Relaxed structures from a DFT study of Co at the coincidence interface of Cu(111) with bcc Ta(110)

They can include metastable forms and reference structures, such as a clean host or a free molecule. Learned potentials proposed many of the starting structures, and made any amorphous part.

A periodic cell (CoCu97Ta40, net moment 1.8 μB), relaxed in r2SCAN with the first 24 atoms held:
138
Lattice="7.5846 4.379 0 -2.5282 8.7579 0 0.9129 1.7468 23.9855" pbc="T T T"
Ta 0.338 3.872 20.048
Ta 3.619 4.77 20.002
Ta 6.896 5.652 20.015
Ta 4.634 7.392 20.05
Ta -0.975 8.268 20.037
Ta 0.043 10.903 19.997
Ta 3.338 11.817 20.033
Ta 1.357 6.507 20.109
Ta 2.33 9.189 20.098
Ta 5.619 10.016 20.083
Cu 1.108 2.26 22.237
Cu 2.27 4.449 22.222
Cu 5.094 4.63 22.236
Cu 1.385 11.192 22.22
Cu 3.554 6.615 22.31
Cu 6.22 6.824 22.319
Cu 0.084 9.008 22.298
Cu 5.026 13.202 22.303
Cu 4.904 8.844 22.408
Cu 3.815 10.988 22.425
Cu 6.289 11.154 22.401
Cu 7.389 9.021 22.455
Cu 1.112 6.769 22.619
Cu 2.482 8.844 22.604
Cu 2.818 2.089 0.337
Cu 0.26 2.043 0.413
Cu 4.074 4.247 0.403
Cu 6.599 4.237 0.394
Cu -0.96 8.671 0.376
Cu 2.817 10.813 0.416
Cu 1.532 4.21 0.501
Cu 5.321 6.419 0.507
Cu 1.543 8.648 0.507
Cu 4.086 8.6 0.514
Cu 5.362 10.839 0.455
Cu -1.019 4.24 0.594
Cu 2.815 6.383 0.555
Cu 0.257 6.46 0.602
Cu 1.574 1.343 2.467
Cu 2.835 3.516 2.498
Cu 5.361 3.519 2.484
Cu 6.624 5.7 2.509
Cu 1.554 10.101 2.509
Cu 4.073 10.083 2.525
Cu 5.359 12.288 2.49
Cu 0.287 3.501 2.557
Cu -1.008 5.704 2.603
Cu 1.535 5.688 2.588
Cu 4.082 5.688 2.559
Cu 0.272 7.913 2.571
Cu 2.795 7.884 2.568
Cu 5.318 7.876 2.595
Cu 0.318 0.599 4.555
Cu 1.576 2.788 4.568
Cu 4.102 2.789 4.563
Cu 0.269 4.965 4.633
Cu 2.817 4.969 4.603
Cu 5.365 4.974 4.569
Cu -0.988 7.16 4.635
Cu 1.533 7.15 4.639
Cu 4.058 7.152 4.637
Cu 6.61 7.16 4.602
Cu 2.81 9.339 4.605
Cu 5.317 9.339 4.649
Cu 0.297 9.358 4.595
Cu 4.095 11.536 4.567
Cu 0.315 2.063 6.612
Cu 2.842 2.056 6.633
Cu 6.641 4.234 6.601
Cu 1.551 4.252 6.647
Cu 4.102 4.253 6.617
Cu 5.349 6.437 6.648
Cu 2.835 10.782 6.63
Cu 0.274 6.419 6.718
Cu 2.798 6.423 6.707
Cu -0.967 8.615 6.677
Cu 1.553 8.595 6.691
Cu 4.06 8.598 6.737
Cu 6.596 8.616 6.696
Cu 5.334 10.787 6.713
Cu 2.82 3.559 8.647
Co 6.648 5.694 8.628
Cu 2.847 12.233 8.603
Cu 1.552 1.34 8.686
Cu 0.311 3.519 8.706
Cu 4.104 5.731 8.704
Cu 1.565 10.041 8.69
Cu 5.33 12.241 8.747
Cu -0.963 5.701 8.807
Cu 1.56 5.693 8.808
Cu 0.293 7.879 8.783
Cu 5.375 7.898 8.787
Cu 4.068 10.03 8.829
Cu 2.817 7.852 8.871
Cu 5.417 4.892 10.584
Cu 1.525 11.575 10.579
Cu 1.641 2.851 10.779
Cu 6.736 7.043 10.751
Cu 0.194 9.447 10.755
Cu 5.314 13.679 10.793
Cu 0.322 4.869 10.885
Cu 2.994 5.077 10.876
Cu -1.017 7.239 10.874
Cu 5.435 9.427 10.942
Cu 3.939 11.445 10.899
Cu 1.452 7.066 10.965
Cu 4.282 7.237 10.96
Cu 2.638 9.261 10.977
Ta 0.943 1.723 13.107
Ta 1.934 4.342 13.143
Ta 5.243 5.258 13.085
Ta 6.244 7.887 13.148
Ta 1.74 11.33 13.087
Ta -0.311 6.099 13.175
Ta 2.952 6.967 13.188
Ta 0.719 8.694 13.154
Ta 3.998 9.596 13.19
Ta 5.019 12.23 13.152
Ta 0.321 3.91 15.436
Ta 3.61 4.771 15.406
Ta 6.891 5.667 15.399
Ta -0.946 8.28 15.438
Ta 0.07 10.902 15.391
Ta 3.352 11.794 15.418
Ta 1.335 6.531 15.475
Ta 4.61 7.403 15.458
Ta 2.346 9.161 15.469
Ta 5.623 10.036 15.472
Ta 0.955 1.711 17.717
Ta 1.966 4.343 17.734
Ta 5.245 5.216 17.717
Ta 1.702 11.344 17.721
Ta 4.998 12.224 17.747
Ta -0.31 6.082 17.797
Ta 2.968 6.975 17.783
Ta 6.258 7.838 17.76
Ta 0.698 8.714 17.772
Ta 3.98 9.602 17.793

A periodic cell (CoCu97Ta40, net moment 1.6 μB), relaxed in r2SCAN with the first 24 atoms held:
138
Lattice="7.5846 4.379 0 -2.5282 8.7579 0 0.9129 1.7468 23.9855" pbc="T T T"
Ta 0.338 3.872 20.048
Ta 3.619 4.77 20.002
Ta 6.896 5.652 20.015
Ta 4.634 7.392 20.05
Ta -0.975 8.268 20.037
Ta 0.043 10.903 19.997
Ta 3.338 11.817 20.033
Ta 1.357 6.507 20.109
Ta 2.33 9.189 20.098
Ta 5.619 10.016 20.083
Cu 1.108 2.26 22.237
Cu 2.27 4.449 22.222
Cu 5.094 4.63 22.236
Cu 1.385 11.192 22.22
Cu 3.554 6.615 22.31
Cu 6.22 6.824 22.319
Cu 0.084 9.008 22.298
Cu 5.026 13.202 22.303
Cu 4.904 8.844 22.408
Cu 3.815 10.988 22.425
Cu 6.289 11.154 22.401
Cu 7.389 9.021 22.455
Cu 1.112 6.769 22.619
Cu 2.482 8.844 22.604
Cu 2.837 2.075 0.339
Cu 0.278 2.027 0.414
Cu 4.093 4.232 0.406
Cu 6.618 4.222 0.395
Cu -0.941 8.656 0.375
Cu 2.836 10.799 0.417
Cu 1.548 4.193 0.5
Cu 5.34 6.403 0.51
Cu 1.564 8.633 0.511
Cu 4.106 8.584 0.513
Cu 5.383 10.824 0.454
Cu -1 4.223 0.597
Cu 0.278 6.443 0.607
Cu 2.832 6.365 0.553
Cu 1.609 1.316 2.466
Cu 2.867 3.489 2.501
Cu 5.396 3.494 2.486
Cu 6.657 5.672 2.513
Cu 1.592 10.075 2.509
Cu 4.111 10.057 2.522
Cu 5.397 12.261 2.488
Cu 0.317 3.471 2.561
Cu -0.971 5.674 2.608
Cu 1.57 5.656 2.593
Cu 4.113 5.658 2.565
Cu 5.352 7.845 2.602
Cu 0.311 7.885 2.573
Cu 2.833 7.852 2.57
Cu 0.37 0.562 4.554
Cu 1.621 2.748 4.571
Cu 4.153 2.753 4.561
Cu 0.319 4.919 4.644
Cu 2.864 4.926 4.617
Cu 5.414 4.936 4.578
Cu -0.931 7.12 4.632
Cu 1.589 7.104 4.642
Cu 6.654 7.116 4.615
Cu 0.352 9.32 4.59
Cu 2.866 9.3 4.598
Cu 4.151 11.502 4.563
Cu 4.109 7.105 4.653
Cu 5.369 9.298 4.651
Cu 0.371 2.012 6.624
Cu 4.167 4.201 6.629
Cu 2.906 10.742 6.617
Cu 0.377 10.767 6.623
Cu 4.182 12.952 6.602
Cu 1.613 4.192 6.668
Cu 0.346 6.36 6.72
Cu 2.87 6.358 6.737
Cu 5.41 6.378 6.68
Cu 1.627 8.539 6.673
Cu 4.128 8.54 6.734
Cu -0.893 8.565 6.664
Cu 6.658 8.56 6.709
Cu 5.406 10.74 6.702
Cu 1.654 9.974 8.647
Cu 2.943 12.193 8.606
Cu 0.387 3.453 8.736
Cu 2.909 3.493 8.66
Cu 6.725 5.635 8.663
Cu -0.892 10.051 8.667
Cu 5.416 12.19 8.722
Cu -0.889 5.633 8.804
Cu 1.64 5.615 8.839
Cu 4.202 5.643 8.777
Cu 0.374 7.81 8.759
Cu 5.451 7.822 8.809
Cu 4.146 9.961 8.788
Cu 2.897 7.772 8.867
Cu 1.672 11.475 10.54
Co 5.57 4.796 10.725
Cu 0.318 9.376 10.692
Cu 1.782 2.803 10.81
Cu 6.824 6.968 10.797
Cu -0.959 7.169 10.841
Cu 4.072 11.35 10.831
Cu 5.474 13.639 10.761
Cu 0.368 4.795 10.91
Cu 3.108 4.986 10.937
Cu 5.48 9.338 10.924
Cu 1.492 6.989 10.969
Cu 4.353 7.145 10.979
Cu 2.732 9.169 10.951
Ta 0.92 1.756 13.101
Ta 5.187 5.297 13.114
Ta 0.693 8.723 13.129
Ta 1.691 11.381 13.059
Ta 4.966 12.286 13.111
Ta 1.899 4.375 13.163
Ta -0.341 6.125 13.168
Ta 2.933 7.011 13.19
Ta 6.231 7.91 13.157
Ta 3.993 9.64 13.176
Ta 0.299 3.933 15.445
Ta 3.579 4.797 15.424
Ta 6.878 5.691 15.406
Ta -0.966 8.304 15.423
Ta 0.054 10.925 15.388
Ta 3.328 11.821 15.403
Ta 1.312 6.56 15.473
Ta 4.589 7.436 15.461
Ta 2.327 9.19 15.454
Ta 5.602 10.065 15.462
Ta 0.949 1.72 17.717
Ta 1.955 4.354 17.738
Ta 5.236 5.227 17.721
Ta 1.695 11.354 17.715
Ta 4.989 12.236 17.74
Ta -0.323 6.096 17.794
Ta 2.957 6.988 17.785
Ta 6.249 7.85 17.764
Ta 0.689 8.726 17.763
Ta 3.97 9.616 17.785

A periodic cell (CoCu97Ta40, net moment 1.5 μB), relaxed in r2SCAN with the first 24 atoms held:
138
Lattice="7.5846 4.379 0 -2.5282 8.7579 0 0.9129 1.7468 23.9855" pbc="T T T"
Ta 0.338 3.872 20.048
Ta 3.619 4.77 20.002
Ta 6.896 5.652 20.015
Ta 4.634 7.392 20.05
Ta -0.975 8.268 20.037
Ta 0.043 10.903 19.997
Ta 3.338 11.817 20.033
Ta 1.357 6.507 20.109
Ta 2.33 9.189 20.098
Ta 5.619 10.016 20.083
Cu 1.108 2.26 22.237
Cu 2.27 4.449 22.222
Cu 5.094 4.63 22.236
Cu 1.385 11.192 22.22
Cu 3.554 6.615 22.31
Cu 6.22 6.824 22.319
Cu 0.084 9.008 22.298
Cu 5.026 13.202 22.303
Cu 4.904 8.844 22.408
Cu 3.815 10.988 22.425
Cu 6.289 11.154 22.401
Cu 7.389 9.021 22.455
Cu 1.112 6.769 22.619
Cu 2.482 8.844 22.604
Cu 2.792 2.107 0.34
Cu 0.235 2.062 0.418
Cu 4.047 4.266 0.406
Cu 6.571 4.255 0.396
Cu -0.99 8.689 0.379
Cu 2.789 10.832 0.419
Cu 1.509 4.229 0.507
Cu 5.295 6.438 0.506
Cu 4.06 8.623 0.517
Cu 1.515 8.669 0.502
Cu 5.332 10.859 0.457
Cu -1.044 4.261 0.589
Cu 2.791 6.405 0.561
Cu 0.23 6.482 0.596
Cu 1.521 1.378 2.477
Cu 2.787 3.55 2.51
Cu 5.308 3.553 2.493
Cu 6.574 5.734 2.514
Cu 1.5 10.136 2.515
Cu 4.02 10.122 2.531
Cu 5.302 12.322 2.498
Cu 0.241 3.538 2.558
Cu -1.057 5.742 2.595
Cu 1.489 5.727 2.586
Cu 4.036 5.724 2.562
Cu 2.745 7.926 2.566
Cu 5.272 7.914 2.588
Cu 0.217 7.953 2.567
Cu 0.237 0.647 4.568
Cu 1.503 2.837 4.581
Cu 4.025 2.836 4.584
Cu 0.203 5.022 4.623
Cu 2.75 5.023 4.603
Cu 5.291 5.022 4.581
Cu -1.068 7.213 4.632
Cu 1.457 7.213 4.628
Cu 3.988 7.211 4.622
Cu 6.542 7.212 4.596
Cu 0.216 9.411 4.611
Cu 2.732 9.396 4.618
Cu 5.244 9.395 4.638
Cu 4.013 11.585 4.585
Cu 0.217 2.121 6.617
Cu 1.466 4.319 6.642
Cu 4.003 4.311 6.636
Cu 6.533 4.288 6.625
Cu 5.258 6.51 6.628
Cu 2.739 2.12 6.67
Cu 0.177 6.498 6.701
Cu 2.7 6.506 6.671
Cu -1.075 8.676 6.692
Cu 1.449 8.678 6.713
Cu 3.962 8.674 6.725
Cu 6.507 8.694 6.668
Cu 2.729 10.849 6.673
Cu 5.229 10.857 6.72
Cu 3.973 5.838 8.647
Cu 6.516 5.758 8.613
Cu 1.415 1.403 8.715
Cu 5.231 3.533 8.668
Cu 0.193 3.601 8.665
Cu 2.704 3.636 8.691
Cu 5.259 7.996 8.742
Cu -1.072 5.794 8.787
Cu 1.44 5.796 8.75
Cu 0.173 7.977 8.796
Cu 1.434 10.151 8.779
Cu 5.202 12.315 8.784
Cu 2.698 7.961 8.854
Cu 3.955 10.12 8.863
Cu 5.193 5.029 10.548
Cu 6.558 7.137 10.668
Cu 1.409 2.903 10.761
Co 3.799 2.962 10.796
Cu 0.239 4.97 10.823
Cu 7.625 4.987 10.847
Cu 2.803 5.216 10.787
Cu 0.041 9.53 10.819
Cu 1.373 7.19 10.938
Cu -1.103 7.331 10.894
Cu 4.143 7.378 10.914
Cu 5.372 9.533 10.934
Cu 2.523 9.386 10.999
Cu 3.757 11.559 10.958
Ta 0.983 1.667 13.112
Ta 1.998 4.269 13.095
Ta 5.321 5.199 13.059
Ta 6.305 7.859 13.107
Ta 1.825 11.279 13.143
Ta -0.264 6.078 13.158
Ta 2.96 6.906 13.166
Ta 0.75 8.669 13.173
Ta 4.027 9.526 13.188
Ta 5.055 12.173 13.171
Ta 0.35 3.877 15.419
Ta 3.645 4.736 15.384
Ta 6.916 5.634 15.399
Ta 4.644 7.367 15.433
Ta -0.917 8.247 15.449
Ta 0.09 10.87 15.406
Ta 3.398 11.758 15.447
Ta 1.364 6.492 15.463
Ta 2.381 9.119 15.476
Ta 5.658 9.996 15.466
Ta 0.965 1.697 17.719
Ta 1.978 4.327 17.724
Ta 5.255 5.203 17.712
Ta 1.715 11.328 17.728
Ta -0.293 6.064 17.792
Ta 2.983 6.957 17.771
Ta 6.272 7.823 17.75
Ta 0.713 8.696 17.778
Ta 3.997 9.584 17.794
Ta 5.013 12.208 17.755

A periodic cell (CoCu97Ta40, net moment 1.4 μB), relaxed in r2SCAN with the first 24 atoms held:
138
Lattice="7.5846 4.379 0 -2.5282 8.7579 0 0.9129 1.7468 23.9855" pbc="T T T"
Ta 0.338 3.872 20.048
Ta 3.619 4.77 20.002
Ta 6.896 5.652 20.015
Ta 4.634 7.392 20.05
Ta -0.975 8.268 20.037
Ta 0.043 10.903 19.997
Ta 3.338 11.817 20.033
Ta 1.357 6.507 20.109
Ta 2.33 9.189 20.098
Ta 5.619 10.016 20.083
Cu 1.108 2.26 22.237
Cu 2.27 4.449 22.222
Cu 5.094 4.63 22.236
Cu 1.385 11.192 22.22
Cu 3.554 6.615 22.31
Cu 6.22 6.824 22.319
Cu 0.084 9.008 22.298
Cu 5.026 13.202 22.303
Cu 4.904 8.844 22.408
Cu 3.815 10.988 22.425
Cu 6.289 11.154 22.401
Cu 7.389 9.021 22.455
Cu 1.112 6.769 22.619
Cu 2.482 8.844 22.604
Cu 2.818 2.092 0.338
Cu 0.26 2.047 0.415
Cu 6.599 4.24 0.395
Cu 4.074 4.251 0.404
Cu -0.961 8.674 0.377
Cu 2.817 10.817 0.418
Cu 1.532 4.213 0.504
Cu 5.321 6.422 0.509
Cu 4.086 8.604 0.516
Cu 1.543 8.651 0.507
Cu 5.361 10.842 0.456
Cu -1.019 4.244 0.595
Cu 2.815 6.386 0.557
Cu 0.257 6.463 0.603
Cu 1.574 1.35 2.469
Cu 2.836 3.523 2.502
Cu 5.362 3.527 2.485
Cu 6.624 5.707 2.511
Cu 1.555 10.107 2.51
Cu 4.073 10.091 2.529
Cu 5.359 12.295 2.492
Cu 0.286 3.508 2.56
Cu -1.008 5.711 2.607
Cu 1.535 5.694 2.591
Cu 4.082 5.694 2.562
Cu 0.272 7.92 2.573
Cu 2.795 7.89 2.571
Cu 5.318 7.883 2.598
Cu 0.319 0.61 4.558
Cu 1.576 2.799 4.571
Cu 4.104 2.798 4.565
Cu 0.269 4.975 4.638
Cu 2.817 4.979 4.607
Cu 5.366 4.984 4.573
Cu -0.987 7.17 4.64
Cu 1.532 7.16 4.644
Cu 4.058 7.161 4.64
Cu 6.61 7.17 4.605
Cu 2.811 9.348 4.609
Cu 0.297 9.369 4.597
Cu 4.097 11.548 4.571
Cu 5.318 9.349 4.654
Cu 0.316 2.079 6.614
Cu 2.841 2.07 6.635
Cu 6.644 4.25 6.604
Cu 4.102 4.264 6.618
Cu 5.349 6.451 6.649
Cu 2.838 10.796 6.634
Cu 1.551 4.265 6.654
Cu 0.275 6.431 6.729
Cu 2.797 6.435 6.713
Cu -0.965 8.627 6.68
Cu 1.554 8.61 6.695
Cu 4.062 8.609 6.741
Cu 6.598 8.631 6.702
Cu 5.335 10.801 6.72
Cu 2.822 3.576 8.648
Cu 6.653 5.716 8.617
Cu 2.85 12.25 8.605
Cu 1.55 1.36 8.687
Cu 0.314 3.543 8.718
Cu 4.105 5.747 8.704
Cu 1.565 10.063 8.695
Cu 5.332 12.254 8.749
Cu -0.954 5.713 8.827
Cu 1.555 5.704 8.829
Cu 0.293 7.899 8.785
Cu 5.379 7.912 8.791
Cu 4.071 10.044 8.832
Cu 2.819 7.868 8.869
Cu 5.433 4.925 10.575
Cu 1.526 11.612 10.585
Cu 6.742 7.065 10.744
Cu 1.642 2.873 10.781
Cu 0.204 9.475 10.756
Cu 5.318 13.693 10.789
Cu 3 5.101 10.876
Cu -1.005 7.262 10.876
Cu 5.439 9.448 10.946
Cu 3.935 11.46 10.898
Co 0.329 4.888 10.985
Cu 1.458 7.088 10.953
Cu 4.287 7.26 10.963
Cu 2.644 9.279 10.974
Ta 0.945 1.723 13.098
Ta 1.942 4.336 13.14
Ta 5.23 5.244 13.077
Ta 6.243 7.881 13.142
Ta 0.711 8.694 13.149
Ta 1.749 11.315 13.088
Ta 5.014 12.233 13.145
Ta -0.302 6.077 13.157
Ta 2.942 6.963 13.178
Ta 4 9.59 13.19
Ta 0.319 3.904 15.438
Ta 3.611 4.768 15.405
Ta 6.889 5.66 15.391
Ta -0.946 8.274 15.43
Ta 0.069 10.897 15.39
Ta 3.354 11.789 15.417
Ta 1.337 6.526 15.475
Ta 4.61 7.4 15.453
Ta 2.345 9.156 15.466
Ta 5.623 10.031 15.47
Ta 0.954 1.71 17.717
Ta 1.966 4.341 17.732
Ta 5.245 5.214 17.714
Ta 1.702 11.341 17.721
Ta 4.999 12.222 17.743
Ta -0.31 6.079 17.796
Ta 2.969 6.973 17.78
Ta 6.257 7.835 17.759
Ta 0.697 8.711 17.769
Ta 3.98 9.6 17.792

A slab (CoCu98Ta40, net moment 1.4 μB), relaxed in r2SCAN with the first 24 atoms held:
139
Lattice="7.5846 4.379 0 -2.5282 8.7579 0 0 0 34.55" pbc="T T F"
Ta 2.571 2.145 13.294
Ta 0.338 3.872 13.345
Ta 3.619 4.77 13.299
Ta 6.896 5.652 13.312
Ta 4.634 7.392 13.348
Ta -0.975 8.268 13.334
Ta 3.338 11.817 13.331
Ta 1.357 6.507 13.406
Ta 2.33 9.189 13.396
Ta 5.619 10.016 13.38
Cu 1.108 2.26 15.534
Cu 3.913 2.434 15.518
Cu 2.27 4.449 15.52
Cu 5.094 4.63 15.534
Cu 7.554 4.444 15.601
Cu 3.554 6.615 15.607
Cu 6.22 6.824 15.617
Cu 0.084 9.008 15.596
Cu -1.296 6.775 15.698
Cu 4.904 8.844 15.705
Cu 3.815 10.988 15.722
Cu -0.196 4.642 15.753
Cu 1.112 6.769 15.916
Cu 2.482 8.844 15.901
Co 5.628 10.027 4.84
Ta 6.236 7.902 6.428
Ta 5.019 12.154 6.427
Ta 0.928 1.705 6.465
Ta 4.227 2.604 6.479
Ta 1.971 4.315 6.479
Ta 5.269 5.215 6.466
Ta -0.222 6.121 6.531
Ta 2.96 6.924 6.489
Ta 0.709 8.753 6.487
Ta 3.893 9.556 6.532
Ta 2.584 2.146 8.7
Ta 0.308 3.901 8.71
Ta 3.611 4.773 8.701
Ta 6.891 5.649 8.675
Ta 4.61 7.404 8.714
Ta -0.94 8.271 8.711
Ta 3.36 11.776 8.707
Ta 1.359 6.528 8.787
Ta 2.31 9.147 8.786
Ta 5.627 10.027 8.767
Ta 0.951 1.707 11.015
Ta 4.234 2.585 11.034
Ta 1.96 4.336 11.036
Ta 5.246 5.212 11.018
Ta 5.003 12.213 11.049
Ta -0.313 6.073 11.094
Ta 2.972 6.971 11.075
Ta 6.251 7.839 11.058
Ta 0.696 8.707 11.074
Ta 3.983 9.601 11.087
Cu 3.726 3.844 17.625
Cu -0.077 1.615 17.683
Cu 2.477 1.67 17.659
Cu 1.169 3.799 17.704
Cu 6.256 3.814 17.702
Cu 4.982 6.001 17.691
Cu -1.31 8.219 17.736
Cu 2.443 5.965 17.79
Cu 3.728 8.14 17.841
Cu 6.231 8.173 17.793
Cu 2.457 10.407 17.786
Cu 5 10.359 17.796
Cu -0.106 5.995 17.875
Cu 1.171 8.217 17.881
Cu 1.206 0.915 19.778
Cu -0.061 3.08 19.809
Cu 2.473 3.103 19.762
Cu 4.987 3.108 19.794
Cu 3.735 5.273 19.797
Cu 6.261 5.281 19.781
Cu 1.183 9.68 19.844
Cu 3.709 9.65 19.847
Cu 4.983 11.851 19.805
Cu -1.354 5.257 19.877
Cu 1.191 5.26 19.851
Cu 2.446 7.449 19.873
Cu 4.988 7.444 19.851
Cu -0.093 7.468 19.877
Cu 1.206 2.37 21.862
Cu 3.724 2.378 21.875
Cu -0.074 4.544 21.906
Cu 2.465 4.552 21.878
Cu 4.995 4.561 21.869
Cu 7.521 4.56 21.862
Cu -1.351 6.739 21.908
Cu 1.182 6.734 21.917
Cu 3.719 6.734 21.903
Cu 6.258 6.739 21.886
Cu -0.078 8.94 21.895
Cu 2.446 8.931 21.907
Cu 4.971 8.922 21.913
Cu 3.717 11.126 21.881
Cu -0.063 1.631 23.94
Cu 2.46 1.635 23.947
Cu 1.197 3.817 23.95
Cu 3.727 3.823 23.946
Cu 6.253 3.823 23.941
Cu -0.08 6.004 23.969
Cu 2.454 6.003 23.961
Cu 4.989 6.007 23.953
Cu -1.339 8.2 23.955
Cu 1.185 8.197 23.966
Cu 3.712 8.192 23.967
Cu 6.245 8.193 23.963
Cu 2.454 10.391 23.953
Cu 4.976 10.385 23.963
Cu 1.193 0.905 26.008
Cu -0.072 3.091 26.01
Cu 2.458 3.095 26.009
Cu 4.986 3.095 26.007
Cu -1.343 5.279 26.022
Cu 1.188 5.28 26.017
Cu 3.72 5.282 26.014
Cu 6.251 5.283 26.006
Cu -0.078 7.47 26.021
Cu 2.449 7.469 26.021
Cu 4.98 7.469 26.018
Cu 1.19 9.662 26.014
Cu 3.714 9.659 26.018
Cu 4.981 11.85 26.012
Cu 1.191 2.366 28.05
Cu 3.719 2.367 28.052
Cu -0.076 4.554 28.058
Cu 2.454 4.555 28.054
Cu 4.984 4.556 28.05
Cu 7.511 4.556 28.051
Cu -1.341 6.744 28.06
Cu 1.187 6.743 28.062
Cu 3.716 6.744 28.059
Cu 6.246 6.744 28.053
Cu -0.075 8.934 28.057
Cu 2.451 8.934 28.061
Cu 4.979 8.933 28.061
Cu 3.717 11.124 28.055

A slab (CoCu97Ta40, net moment 1.9 μB), relaxed in r2SCAN with the first 24 atoms held:
138
Lattice="7.5846 4.379 0 -2.5282 8.7579 0 0 0 34.55" pbc="T T F"
Ta 2.571 2.145 13.294
Ta 0.338 3.872 13.345
Ta 3.619 4.77 13.299
Ta 6.896 5.652 13.312
Ta 4.634 7.392 13.348
Ta -0.975 8.268 13.334
Ta 3.338 11.817 13.331
Ta 1.357 6.507 13.406
Ta 2.33 9.189 13.396
Ta 5.619 10.016 13.38
Cu 1.108 2.26 15.534
Cu 3.913 2.434 15.518
Cu 2.27 4.449 15.52
Cu 5.094 4.63 15.534
Cu 7.554 4.444 15.601
Cu 3.554 6.615 15.607
Cu 6.22 6.824 15.617
Cu 0.084 9.008 15.596
Cu -1.296 6.775 15.698
Cu 4.904 8.844 15.705
Cu 3.815 10.988 15.722
Cu -0.196 4.642 15.753
Cu 1.112 6.769 15.916
Cu 2.482 8.844 15.901
Ta 0.95 1.712 6.494
Ta 4.236 2.577 6.498
Ta 1.959 4.342 6.498
Ta 5.245 5.207 6.495
Ta -0.32 6.087 6.51
Ta 2.972 6.967 6.509
Ta 6.254 7.839 6.503
Ta 0.694 8.71 6.507
Ta 3.988 9.59 6.51
Ta 4.999 12.218 6.502
Ta 2.593 2.145 8.711
Ta 0.312 3.901 8.725
Ta 3.601 4.775 8.712
Ta 6.89 5.65 8.712
Ta 1.326 6.526 8.744
Ta 4.612 7.403 8.734
Ta -0.944 8.273 8.732
Ta 2.342 9.15 8.742
Ta 5.626 10.027 8.744
Ta 3.355 11.777 8.721
Ta 0.956 1.706 11.03
Ta 4.231 2.579 11.037
Ta 1.962 4.342 11.04
Ta 5.24 5.213 11.033
Ta -0.312 6.076 11.094
Ta 2.966 6.973 11.077
Ta 6.252 7.836 11.064
Ta 0.702 8.705 11.075
Ta 3.981 9.598 11.087
Ta 5.002 12.218 11.054
Cu 3.727 3.843 17.625
Cu -0.076 1.614 17.683
Cu 2.478 1.669 17.66
Cu 1.17 3.798 17.704
Cu 6.257 3.813 17.702
Cu 4.983 6 17.691
Cu -1.309 8.218 17.736
Cu 2.444 5.965 17.789
Cu 3.729 8.139 17.84
Cu 6.232 8.173 17.793
Cu 2.458 10.406 17.786
Cu 5.001 10.358 17.796
Cu -0.106 5.995 17.875
Cu 1.172 8.216 17.881
Cu 1.207 0.913 19.778
Cu -0.059 3.079 19.809
Cu 2.474 3.102 19.763
Cu 4.989 3.106 19.794
Cu 1.193 5.259 19.85
Cu 3.736 5.272 19.797
Cu 6.263 5.28 19.782
Cu 3.71 9.649 19.847
Cu 1.184 9.68 19.844
Cu 4.984 11.85 19.806
Cu -1.352 5.256 19.877
Cu 2.447 7.448 19.873
Cu 4.99 7.444 19.851
Cu -0.091 7.466 19.878
Cu 1.207 2.367 21.862
Cu 3.726 2.377 21.875
Cu -0.072 4.543 21.906
Cu 2.467 4.55 21.879
Cu 4.998 4.558 21.868
Cu 7.523 4.557 21.863
Cu -1.35 6.737 21.909
Cu 1.184 6.732 21.918
Cu 3.721 6.731 21.902
Cu 6.26 6.737 21.886
Cu -0.076 8.938 21.896
Cu 2.448 8.929 21.906
Cu 4.973 8.921 21.912
Cu 3.719 11.124 21.882
Cu -0.063 1.63 23.943
Cu 2.461 1.633 23.947
Cu 1.201 3.816 23.949
Cu 3.73 3.82 23.945
Cu 6.256 3.819 23.941
Cu -0.077 6.002 23.969
Cu 2.459 6.002 23.963
Cu 4.991 6.005 23.955
Cu -1.337 8.197 23.955
Cu 1.187 8.195 23.966
Cu 3.715 8.19 23.967
Cu 6.248 8.191 23.964
Cu 2.456 10.388 23.953
Cu 4.978 10.381 23.966
Cu 1.196 0.901 26.009
Cu -0.066 3.089 26.013
Cu 2.461 3.091 26.009
Cu 4.988 3.091 26.006
Cu -1.338 5.279 26.024
Cu 1.192 5.278 26.016
Cu 3.722 5.277 26.016
Cu 6.256 5.278 26.008
Cu -0.075 7.469 26.021
Cu 2.45 7.467 26.024
Co 4.983 7.466 26.036
Cu 1.19 9.661 26.014
Cu 3.716 9.659 26.021
Cu 4.984 11.847 26.013
Cu 4.987 4.551 28.049
Cu 1.198 2.362 28.053
Cu 3.723 2.364 28.053
Cu -0.071 4.552 28.057
Cu 2.455 4.551 28.056
Cu 7.517 4.552 28.053
Cu -1.338 6.744 28.064
Cu 1.187 6.74 28.065
Cu 3.716 6.739 28.067
Cu 6.254 6.739 28.06
Cu -0.072 8.932 28.058
Cu 2.454 8.932 28.059
Cu 4.982 8.934 28.069
Cu 3.72 11.125 28.059
